Relaxed structures from a DFT study of Cl on O's site in amorphous In-Zn oxide (In:Zn = 5:1)

They can include metastable forms and reference structures, such as a clean host or a free molecule. Learned potentials proposed many of the starting structures, and made any amorphous part.

A periodic cell (ClIn60O101Zn12, charge -1), relaxed in HSE06:
174
Lattice="13.2382 0 0 0 13.2382 0 0 0 13.2382" pbc="T T T"
O 7.279 2.165 0.128
Zn 7.332 8.068 0.328
In 11.011 1.781 0.374
Zn 7.934 0.364 0.45
In 5.295 1.856 0.528
O 5.854 6.757 0.494
O 12.502 8.453 0.648
O 10.649 6.22 0.939
In 3.93 7.551 0.865
O 2.027 8.512 0.867
In 2.479 10.551 0.938
In 9.11 10.845 0.862
In 5.714 11.097 0.868
O 10.123 3.546 0.999
O 2.536 5.964 1.041
O 10.976 11.596 1.206
O 6.064 13.133 1.176
O 1.484 3.202 1.265
In 3.357 4.163 1.403
O 9.408 0.886 1.616
In 1.116 1.205 1.62
O 4.425 9.668 1.597
O 7.816 4.83 1.69
In 0.717 7.134 1.768
O 12.276 1.175 1.897
O 3.87 2.195 1.943
In 12.088 9.971 2.041
O 0.803 10.972 1.97
In 8.356 2.809 2.135
O 13.132 5.272 2.062
Zn 9.708 7.379 2.126
O 9.979 9.309 2.194
O 7.761 7.848 2.306
O 7.516 11.197 2.257
In 11.108 4.67 2.485
In 6.469 6.127 2.555
In 10.996 12.969 2.734
O 4.716 7.344 2.935
O 6.608 2.006 2.982
O 4.595 4.691 3.193
In 6.322 13.123 3.283
O 1.53 0.29 3.388
O 12.875 8.184 3.401
In 8.282 9.609 3.481
O 9.651 3.439 3.711
O 10.241 6.226 3.683
In 4.612 9.32 3.731
O 12.089 11.39 3.723
In 4.713 2.685 3.788
O 12.291 3.584 3.902
O 1.887 6.483 3.949
In 0.756 4.651 4.048
In 1.013 11.488 3.953
O 2.593 9.81 4.071
O 5.055 11.396 4.072
O 10.174 0.506 4.445
O 4.645 0.732 4.486
In 3.862 6.182 4.522
O 2.144 3.191 4.735
O 6.922 5.861 4.738
Zn 11.67 7.061 4.742
In 1.222 8.425 4.749
O 6.64 9.334 4.679
O 9.438 10.815 4.671
In 11.104 2.271 4.878
In 8.912 4.995 4.887
Zn 3.719 12.353 5.18
O 7.218 13.01 5.165
In 1.387 1.178 5.283
In 11.339 10.299 5.393
O 4.573 7.886 5.562
O 0.205 10.123 5.578
O 13.019 5.835 5.656
Zn 6.585 7.606 5.709
O 1.903 12.276 5.711
O 12.662 1.142 5.812
In 9.228 12.527 5.815
O 4.964 3.065 5.909
O 7.945 3.379 5.925
O 10.853 8.38 5.855
In 6.318 11.093 5.853
Zn 6.358 4.407 6.18
In 5.762 1.066 6.254
O 10.042 5.503 6.511
O 3.399 5.495 6.565
O 1.774 8.083 6.731
In 2.976 3.434 6.77
O 4.922 12.421 6.842
O 10.9 2.827 6.932
O 2.629 1.436 7.002
O 11.098 11.708 7.006
In 1.377 6.137 7.133
O 7.851 7.948 7.056
In 11.888 4.686 7.186
O 7.987 11.33 7.16
In 3.695 8.725 7.279
In 0.88 11.03 7.294
O 0.928 4.094 7.387
In 9.845 7.384 7.418
O 9.521 0.597 7.513
In 8.821 2.592 7.548
O 5.5 9.831 7.478
In 11.769 0.665 7.655
O 6.847 1.339 7.936
O 6.397 5.193 7.9
O 0.326 12.846 8.126
O 11.806 6.67 8.187
O 2.699 10.458 8.25
In 7.553 9.56 8.284
O 12.899 9.829 8.626
In 4.561 5.576 8.655
In 7.965 12.906 8.682
In 2.116 0.476 8.763
O 9.673 9.109 8.846
In 4.705 11.422 8.751
O 4.016 7.534 8.908
In 11.005 10.715 8.862
O 3.327 3.951 9.02
O 12.172 4.165 9.315
O 1.223 6.221 9.301
O 9.134 6.359 9.309
In 12.956 7.9 9.393
O 8.843 3.315 9.483
In 1.073 4.035 9.509
O 6.693 11.398 9.473
O 4.085 0.056 9.556
Zn 5.655 1.238 9.657
In 7.528 5.086 9.662
O 11.518 1.178 9.75
O 9.43 11.793 9.841
Zn 11.034 5.806 9.919
O 1.453 2.009 10.032
O 5.812 3.077 10.266
O 7.246 8.892 10.322
In 2.318 10.184 10.415
O 1.715 12.315 10.428
O 7.394 0.597 10.512
In 10.837 3.093 10.539
O 5.742 6.078 10.48
O 4.359 10.125 10.466
In 5.189 8.162 10.563
In 9.222 7.928 10.675
O 11.423 7.557 10.844
O 1.196 8.464 10.781
In 3.885 3.313 11.093
In 10.163 13.194 11.138
In 7.674 10.92 11.191
In 7.67 2.49 11.305
In 2.064 6.548 11.311
In 12.888 11.506 11.259
In 0.146 1.268 11.422
O 2.035 4.407 11.466
O 10.57 4.881 11.555
O 7.649 4.545 11.752
In 3.102 13.043 11.847
O 9.717 1.842 11.868
O 4.269 1.451 11.995
O 3.739 7.555 11.952
Cl 10.21 9.834 12.06
O 11.926 0.005 12.252
O 12.479 2.896 12.337
O 1.293 10.63 12.316
Zn 5.962 5.357 12.378
O 8.588 7.162 12.468
O 8.639 12.252 12.527
O 0.328 6.324 12.555
Zn 0.623 8.828 12.634
Zn 11.655 6.988 12.709
O 1.471 0.593 12.914
O 4.682 3.977 12.992
O 7.114 9.989 13.016
In 9.146 5.169 13.097
In 0.462 4.39 13.217
O 3.882 11.719 13.196
